Relaxed structures: P2/c ZnWO4(010) on P42/mnm MgF2(100)

3 cells of ZnWO4(010) on 5 of MgF2(100), with [100] along [010]; the film is strained by +2.8% and −1.6% in the plane and −0.4% along its normal. The learned potential PET-MAD placed the film on the substrate, for up to three pairs of terminations. DFT then relaxed up to 6 Å on each side of the interface, with the rest of the substrate held and the rest of the film rigid, and the same atoms of each slab alone.

The interface (80 F, 40 Mg, 96 O, 24 W and 24 Zn atoms), relaxed in r2SCAN+rVV10:
264
Lattice="0 4.5863 0 -15.1333 0 0 0 0 56" pbc="T T F"
F -12.108 1.638 7.526
F -9.081 1.638 7.526
F -6.054 1.638 7.526
F -3.028 1.638 7.526
F -0.001 1.638 7.526
Mg -13.621 2.237 8.508
Mg -10.594 2.237 8.508
Mg -7.567 2.237 8.508
Mg -4.541 2.237 8.508
Mg -1.514 2.237 8.508
F -12.107 3.308 9.355
F -9.08 3.308 9.355
F -6.054 3.308 9.355
F -3.027 3.308 9.355
F 0 3.308 9.355
F -13.621 0.953 9.968
F -10.594 0.953 9.968
F -7.567 0.953 9.968
F -4.541 0.953 9.968
F -1.514 0.953 9.968
Mg -12.107 0.003 10.846
Mg -9.081 0.003 10.846
Mg -6.054 0.003 10.846
Mg -3.027 0.003 10.846
Mg -0.001 0.003 10.846
F -13.62 3.659 11.734
F -10.594 3.659 11.734
F -7.567 3.659 11.734
F -4.54 3.659 11.734
F -1.514 3.659 11.734
F -12.107 1.375 12.255
F -9.08 1.375 12.255
F -6.053 1.375 12.255
F -3.027 1.375 12.255
F 0 1.375 12.255
Mg -13.62 2.293 13.155
Mg -10.593 2.293 13.155
Mg -7.567 2.293 13.155
Mg -4.54 2.293 13.155
Mg -1.513 2.293 13.155
F -12.107 3.198 14.06
F -9.08 3.198 14.06
F -6.053 3.198 14.06
F -3.027 3.198 14.06
F 0 3.198 14.06
F -13.62 0.905 14.544
F -10.593 0.905 14.544
F -7.567 0.905 14.544
F -4.54 0.905 14.544
F -1.513 0.905 14.544
Mg -12.107 0 15.449
Mg -9.08 0 15.449
Mg -6.053 0 15.449
Mg -3.027 0 15.449
Mg 0 0 15.449
F -13.62 3.682 16.354
F -10.593 3.682 16.354
F -7.567 3.682 16.354
F -4.54 3.682 16.354
F -1.513 3.682 16.354
F -12.107 1.388 16.837
F -9.08 1.388 16.837
F -6.053 1.388 16.837
F -3.027 1.388 16.837
F 0 1.388 16.837
Mg -13.62 2.293 17.742
Mg -10.593 2.293 17.742
Mg -7.567 2.293 17.742
Mg -4.54 2.293 17.742
Mg -1.513 2.293 17.742
F -12.107 3.198 18.647
F -9.08 3.198 18.647
F -6.053 3.198 18.647
F -3.027 3.198 18.647
F 0 3.198 18.647
F -13.62 0.905 19.13
F -10.593 0.905 19.13
F -7.567 0.905 19.13
F -4.54 0.905 19.13
F -1.513 0.905 19.13
Mg -12.107 0 20.035
Mg -9.08 0 20.035
Mg -6.053 0 20.035
Mg -3.027 0 20.035
Mg 0 0 20.035
F -7.6 3.638 20.929
F -4.533 3.643 20.894
F -1.517 3.633 20.884
F -13.616 3.653 20.893
F -10.57 3.653 20.92
F -12.103 1.338 21.489
F -6.061 1.31 21.531
F -3.034 1.349 21.488
F -0.004 1.341 21.475
F -9.066 1.367 21.483
Mg -13.626 2.333 22.323
Mg -1.528 2.291 22.347
Mg -10.552 2.304 22.36
Mg -7.602 2.277 22.407
Mg -4.511 2.353 22.366
F -6.096 3.305 23.036
F -12.053 3.294 23.087
F -0.04 3.312 23.088
F -2.96 3.347 23.174
F -9.09 3.249 23.407
F -10.551 1.009 23.821
F -13.681 1.075 23.823
F -4.528 1.112 23.877
F -1.497 1.061 23.936
F -7.603 0.996 23.998
Mg -12.161 0.046 24.459
Mg -6.011 4.534 24.465
Mg -15.098 4.484 24.603
Mg -3.058 0.037 24.787
Mg -9.041 4.501 25.04
F -13.551 3.52 25.148
F -4.571 3.586 25.17
F -7.28 3.532 25.542
F -1.474 3.827 25.62
F -10.894 4.297 25.808
O -3.348 0.427 27.015
O -8.534 0.344 27.087
O -13.391 0.347 27.229
O -15.12 2.526 27.262
O -10.17 2.506 27.3
O -5.155 2.523 27.306
Zn -11.789 3.729 27.64
Zn -6.814 3.683 27.591
Zn -1.653 3.679 27.656
W -14.275 1.418 28.334
W -9.294 1.398 28.339
W -4.222 1.388 28.255
O -5.776 0.343 28.704
O -7.722 2.408 28.743
O -2.676 2.439 28.727
O -10.821 0.365 28.823
O -0.721 0.388 28.755
O -12.733 2.459 28.8
O -8.305 0.364 29.928
O -3.275 0.386 29.897
O -13.359 0.414 29.998
O -10.21 2.403 30.01
O -5.174 2.371 29.975
O -0.142 2.411 29.988
W -11.786 1.413 30.425
W -6.731 1.388 30.373
W -1.708 1.401 30.367
Zn -14.321 3.703 31.211
Zn -9.264 3.709 31.206
Zn -4.225 3.698 31.177
O -11.044 0.229 31.536
O -6.002 0.193 31.485
O -0.985 0.22 31.494
O -7.499 2.547 31.488
O -12.546 2.59 31.532
O -2.476 2.571 31.479
O -13.583 0.226 32.88
O -8.539 0.226 32.88
O -3.494 0.226 32.88
O -15.056 2.571 32.878
O -10.011 2.571 32.878
O -4.967 2.571 32.878
Zn -11.8 3.688 33.176
Zn -6.756 3.688 33.176
Zn -1.712 3.688 33.176
W -14.323 1.397 34.011
W -9.278 1.397 34.011
W -4.234 1.397 34.011
O -10.857 0.387 34.418
O -5.812 0.387 34.418
O -0.768 0.387 34.418
O -12.743 2.407 34.422
O -7.699 2.407 34.422
O -2.655 2.407 34.422
O -13.379 0.386 35.63
O -8.334 0.386 35.63
O -3.29 0.386 35.63
O -10.221 2.405 35.627
O -5.177 2.405 35.627
O -0.132 2.405 35.627
W -11.801 1.396 36.038
W -6.756 1.396 36.038
W -1.712 1.396 36.038
Zn -14.322 3.688 36.873
Zn -9.278 3.688 36.873
Zn -4.233 3.688 36.873
O -11.06 0.226 37.169
O -6.015 0.226 37.169
O -0.971 0.226 37.169
O -12.534 2.569 37.173
O -7.489 2.569 37.173
O -2.445 2.569 37.173
O -13.583 0.226 38.544
O -8.539 0.226 38.544
O -3.494 0.226 38.544
O -15.056 2.571 38.542
O -10.011 2.571 38.542
O -4.967 2.571 38.542
Zn -11.8 3.688 38.84
Zn -6.756 3.688 38.84
Zn -1.712 3.688 38.84
W -14.323 1.397 39.675
W -9.278 1.397 39.675
W -4.234 1.397 39.675
O -10.857 0.387 40.082
O -5.812 0.387 40.082
O -0.768 0.387 40.082
O -12.743 2.407 40.086
O -7.699 2.407 40.086
O -2.655 2.407 40.086
O -13.379 0.386 41.294
O -8.334 0.386 41.294
O -3.29 0.386 41.294
O -10.221 2.405 41.291
O -5.177 2.405 41.291
O -0.132 2.405 41.291
W -11.801 1.396 41.702
W -6.756 1.396 41.702
W -1.712 1.396 41.702
Zn -14.322 3.688 42.537
Zn -9.278 3.688 42.537
Zn -4.233 3.688 42.537
O -11.06 0.226 42.833
O -6.015 0.226 42.833
O -0.971 0.226 42.833
O -12.534 2.569 42.837
O -7.489 2.569 42.837
O -2.445 2.569 42.837
O -13.574 0.214 44.197
O -8.529 0.214 44.197
O -3.485 0.214 44.197
O -15.067 2.582 44.195
O -10.023 2.582 44.195
O -4.978 2.582 44.195
Zn -11.8 3.69 44.523
Zn -6.756 3.69 44.523
Zn -1.712 3.69 44.523
W -14.321 1.398 45.303
W -9.277 1.398 45.303
W -4.232 1.398 45.303
O -10.839 0.396 45.742
O -5.794 0.396 45.742
O -0.75 0.396 45.742
O -12.763 2.402 45.745
O -7.718 2.402 45.745
O -2.674 2.402 45.745
O -13.336 0.376 46.936
O -8.292 0.376 46.936
O -3.248 0.376 46.936
O -10.263 2.421 46.935
O -5.219 2.421 46.935
O -0.174 2.421 46.935
W -11.799 1.398 47.438
W -6.754 1.398 47.438
W -1.71 1.398 47.438
Zn -14.323 3.692 47.974
Zn -9.278 3.692 47.974
Zn -4.234 3.692 47.974
O -10.888 0.279 48.482
O -5.844 0.279 48.482
O -0.799 0.279 48.482
O -12.707 2.519 48.482
O -7.662 2.519 48.482
O -2.618 2.519 48.482

The strained slab of P2/c ZnWO4(010) alone (96 O, 24 W and 24 Zn atoms), relaxed in r2SCAN+rVV10:
144
Lattice="0 4.5863 0 -15.1333 0 0 0 0 34.56" pbc="T T F"
O -13.421 0.28 6.646
O -8.377 0.28 6.646
O -3.332 0.28 6.646
O -10.173 2.519 6.646
O -5.129 2.519 6.646
O -0.084 2.519 6.646
Zn -11.797 3.692 7.155
Zn -6.753 3.692 7.155
Zn -1.708 3.692 7.155
W -14.319 1.4 7.698
W -9.275 1.4 7.698
W -4.231 1.4 7.698
O -10.813 0.376 8.196
O -5.768 0.376 8.196
O -0.724 0.376 8.196
O -12.782 2.423 8.197
O -7.737 2.423 8.197
O -2.693 2.423 8.196
O -13.361 0.396 9.387
O -8.316 0.396 9.387
O -3.272 0.396 9.387
O -10.235 2.403 9.386
O -5.191 2.403 9.386
O -0.146 2.403 9.386
W -11.797 1.399 9.825
W -6.753 1.399 9.825
W -1.709 1.399 9.825
Zn -14.32 3.692 10.614
Zn -9.275 3.692 10.614
Zn -4.231 3.692 10.614
O -11.047 0.219 10.933
O -6.002 0.219 10.933
O -0.958 0.219 10.933
O -12.548 2.579 10.934
O -7.504 2.579 10.934
O -2.459 2.579 10.934
O -13.582 0.226 12.304
O -8.538 0.226 12.304
O -3.493 0.226 12.304
O -15.055 2.572 12.302
O -10.01 2.572 12.302
O -4.966 2.572 12.302
Zn -11.8 3.689 12.6
Zn -6.755 3.689 12.6
Zn -1.711 3.689 12.6
W -14.322 1.398 13.435
W -9.277 1.398 13.435
W -4.233 1.398 13.435
O -10.856 0.388 13.841
O -5.811 0.388 13.841
O -0.767 0.388 13.841
O -12.742 2.408 13.846
O -7.698 2.408 13.846
O -2.654 2.408 13.846
O -13.378 0.386 15.054
O -8.333 0.386 15.054
O -3.289 0.386 15.054
O -10.22 2.406 15.051
O -5.176 2.406 15.051
O -0.131 2.406 15.051
W -11.8 1.397 15.462
W -6.755 1.397 15.462
W -1.711 1.397 15.462
Zn -14.321 3.689 16.297
Zn -9.277 3.689 16.297
Zn -4.232 3.689 16.297
O -11.059 0.226 16.592
O -6.014 0.226 16.592
O -0.97 0.226 16.592
O -12.533 2.569 16.597
O -7.488 2.569 16.597
O -2.444 2.569 16.597
O -13.582 0.226 17.968
O -8.538 0.226 17.968
O -3.493 0.226 17.968
O -15.055 2.572 17.966
O -10.01 2.572 17.966
O -4.966 2.572 17.966
Zn -11.8 3.689 18.264
Zn -6.755 3.689 18.264
Zn -1.711 3.689 18.264
W -14.322 1.398 19.099
W -9.277 1.398 19.099
W -4.233 1.398 19.099
O -10.856 0.388 19.505
O -5.811 0.388 19.505
O -0.767 0.388 19.505
O -12.742 2.408 19.51
O -7.698 2.408 19.51
O -2.654 2.408 19.51
O -13.378 0.386 20.718
O -8.333 0.386 20.718
O -3.289 0.386 20.718
O -10.22 2.406 20.715
O -5.176 2.406 20.715
O -0.131 2.406 20.715
W -11.8 1.397 21.126
W -6.755 1.397 21.126
W -1.711 1.397 21.126
Zn -14.321 3.689 21.96
Zn -9.277 3.689 21.96
Zn -4.232 3.689 21.96
O -11.059 0.226 22.256
O -6.014 0.226 22.256
O -0.97 0.226 22.256
O -12.533 2.569 22.261
O -7.488 2.569 22.261
O -2.444 2.569 22.261
O -13.573 0.215 23.621
O -8.528 0.215 23.621
O -3.484 0.215 23.621
O -15.066 2.583 23.619
O -10.022 2.583 23.619
O -4.977 2.583 23.619
Zn -11.799 3.69 23.946
Zn -6.755 3.69 23.946
Zn -1.711 3.69 23.946
W -14.32 1.399 24.727
W -9.276 1.399 24.727
W -4.231 1.399 24.727
O -10.838 0.397 25.165
O -5.793 0.397 25.165
O -0.749 0.397 25.165
O -12.762 2.402 25.169
O -7.717 2.402 25.169
O -2.673 2.402 25.169
O -13.335 0.376 26.359
O -8.291 0.376 26.359
O -3.247 0.376 26.359
O -10.262 2.422 26.359
O -5.218 2.422 26.359
O -0.173 2.422 26.359
W -11.798 1.398 26.861
W -6.753 1.398 26.861
W -1.709 1.398 26.861
Zn -14.322 3.693 27.398
Zn -9.277 3.693 27.398
Zn -4.233 3.693 27.398
O -10.887 0.28 27.906
O -5.843 0.28 27.906
O -0.798 0.28 27.906
O -12.706 2.52 27.906
O -7.661 2.52 27.906
O -2.617 2.52 27.906
